Relaxed crystal structures

Sr2TeCl2 (P-3m1), relaxed in r2SCAN:
{"group": "P-3m1", "cell": {"a": 4.807, "c": 8.049}, "sites": [["Sr", "2d", "1/3", "2/3", 0.2403], ["Te", "1a", 0, 0, 0], ["Cl", "2d", "1/3", "2/3", 0.6263]]}
